Relaxed surfaces of Cs2Au6Br (P-3)

Miller indices refer to the conventional cell with roughly a = 4.9 Å, c = 13.2 Å. A slab's termination, or an adsorbate's site, needn't be the most stable one. Unless it was free, the lattice is the bulk crystal's, which may come from another functional.

A (0001) slab (6 Au, 1 Br and 2 Cs atoms), relaxed in r2SCAN+rVV10:
9
Lattice="4.7777 0 0 -2.3889 4.1376 0 0 0 27.2415" pbc="T T F"
Au 1.59 0.005 8.246
Au 3.979 1.375 8.246
Au 1.598 2.758 8.246
Cs 0 2.758 11.37
Br 0 0 13.621
Cs 2.389 1.379 15.872
Au 0.791 1.379 18.996
Au -1.59 2.763 18.996
Au 0.799 4.133 18.996

A (0001) slab (12 Au, 2 Br and 4 Cs atoms), relaxed in r2SCAN+rVV10:
18
Lattice="4.7777 0 0 0 8.2753 0 0 0 30.0225" pbc="T T F"
Br 0.029 8.218 8.625
Cs 2.416 1.5 10.392
Cs 4.775 5.448 10.447
Au 0.789 1.379 13.603
Au 3.19 2.766 13.625
Au 0.8 4.13 13.623
Au 3.175 5.518 13.608
Au 0.797 6.902 13.6
Au 3.185 8.271 13.59
Au 1.589 0.008 16.399
Au 3.977 1.372 16.398
Au 1.6 2.759 16.419
Au 3.982 4.142 16.432
Au 1.592 5.511 16.423
Au 3.991 6.895 16.415
Cs 4.75 2.638 19.63
Cs 2.391 6.965 19.576
Br 2.36 4.195 21.397

A (11-26) slab (42 Au, 7 Br and 14 Cs atoms), relaxed in r2SCAN+rVV10:
63
Lattice="8.2753 0 0 0 19.7879 0 0 0 26.4526" pbc="T T F"
Cs 7.53 16.929 7.505
Br 0.119 0.666 7.947
Cs 1.221 4.22 8.068
Au 1.378 8.641 8.381
Au 4.121 8.683 8.468
Au 6.905 8.667 8.493
Au 4.153 13.31 8.727
Au 6.901 13.296 8.75
Au 1.392 13.283 8.788
Au 0.004 10.868 9.389
Au 2.751 10.869 9.399
Au 5.513 10.855 9.442
Cs 2.959 19.121 9.545
Br 3.931 2.724 9.774
Cs 5.381 5.896 9.992
Au 2.775 15.273 10.088
Au 5.529 15.286 10.069
Au 0.024 15.158 10.24
Cs 6.958 1.245 11.106
Br 0.088 4.67 11.388
Au 4.109 12.272 11.436
Au 1.367 12.143 11.537
Au 6.902 12.241 11.461
Cs 1.301 8.211 11.722
Au 6.915 16.966 11.737
Au 4.17 16.848 11.848
Au 1.4 16.857 11.864
Cs 2.799 3.15 13.119
Au 2.743 13.986 13.067
Au 5.497 13.955 13.093
Au 8.253 13.965 13.094
Br 4.138 6.433 13.226
Cs 5.476 9.717 13.334
Au 0.023 18.689 13.358
Au 2.778 18.699 13.36
Au 5.532 18.668 13.385
Au 4.106 15.806 14.605
Au 6.876 15.797 14.589
Cs 6.974 4.656 14.73
Au 1.361 15.688 14.715
Au 6.908 0.723 14.915
Au 1.373 0.626 14.991
Au 4.166 0.594 15.017
Br 8.187 8.197 15.064
Cs 1.317 11.622 15.347
Au 8.251 17.497 16.212
Au 2.747 17.369 16.384
Au 5.5 17.381 16.364
Cs 2.894 6.971 16.46
Br 4.344 10.142 16.679
Cs 5.317 13.533 16.908
Au 2.762 2.012 17.01
Au 5.524 1.997 17.054
Au 8.271 1.998 17.064
Au 4.122 19.345 17.726
Au 1.375 19.359 17.703
Au 6.883 19.371 17.664
Au 1.37 4.199 17.959
Au 4.154 4.183 17.984
Au 6.897 4.225 18.071
Cs 7.054 8.646 18.385
Br 8.156 12.201 18.506
Cs 0.745 15.726 18.948

A (2-1-17) slab (42 Au, 7 Br and 14 Cs atoms), relaxed in r2SCAN+rVV10 with the first 27 atoms held:
63
Lattice="8.2753 0 0 4.1376 21.5811 0 0 0 28.828" pbc="T T F"
Cs 6.896 1.038 12.67
Au 4.144 17.526 12.721
Au 6.895 17.519 12.727
Au 9.649 17.527 12.72
Br 8.275 4.312 12.904
Cs 9.654 7.586 13.138
Au 2.764 12.678 13.087
Au 5.518 12.686 13.081
Au 8.269 12.679 13.087
Au 5.511 15.676 14.23
Au 8.281 15.675 14.231
Au 11.033 15.668 14.237
Cs 6.896 20.769 14.18
Br 4.138 2.461 14.414
Cs 5.517 5.735 14.648
Au 4.132 10.828 14.597
Au 6.901 10.827 14.597
Au 9.655 10.835 14.591
Au 4.144 13.824 15.741
Au 6.895 13.817 15.747
Au 9.649 13.825 15.741
Cs 11.034 18.918 15.69
Br 8.275 0.61 15.924
Au 2.764 8.976 16.108
Au 5.518 8.984 16.101
Au 8.269 8.977 16.107
Cs 1.379 3.884 16.158
Au 4.144 1.646 8.51
Au 1.361 1.675 8.546
Au 6.889 1.704 8.639
Cs 7.158 5.171 9.477
Cs 9.206 11.985 9.767
Au 4.143 21.233 9.812
Au 9.641 21.229 9.809
Au 6.891 21.281 9.871
Br 8.332 8.572 10.017
Cs 2.89 3.202 11.245
Au 11.032 19.348 11.234
Au 5.512 19.357 11.237
Au 8.275 19.356 11.235
Cs 5.296 9.715 11.345
Br 4.345 6.362 11.413
Au 4.143 14.676 11.724
Au 6.903 14.677 11.717
Au 9.664 14.749 11.783
Au 2.749 11.754 17.045
Au 5.51 11.827 17.111
Au 8.27 11.827 17.104
Br 8.068 20.141 17.415
Cs 7.117 16.788 17.483
Cs 5.385 1.721 17.583
Au 4.137 7.147 17.593
Au 6.9 7.146 17.591
Au 1.381 7.156 17.594
Br 4.081 17.931 18.811
Au 5.522 5.223 18.957
Au 2.772 5.275 19.019
Au 8.27 5.271 19.016
Cs 3.207 14.518 19.061
Cs 5.255 21.332 19.351
Au 1.386 3.218 20.189
Au 6.914 3.247 20.282
Au 4.132 3.276 20.318
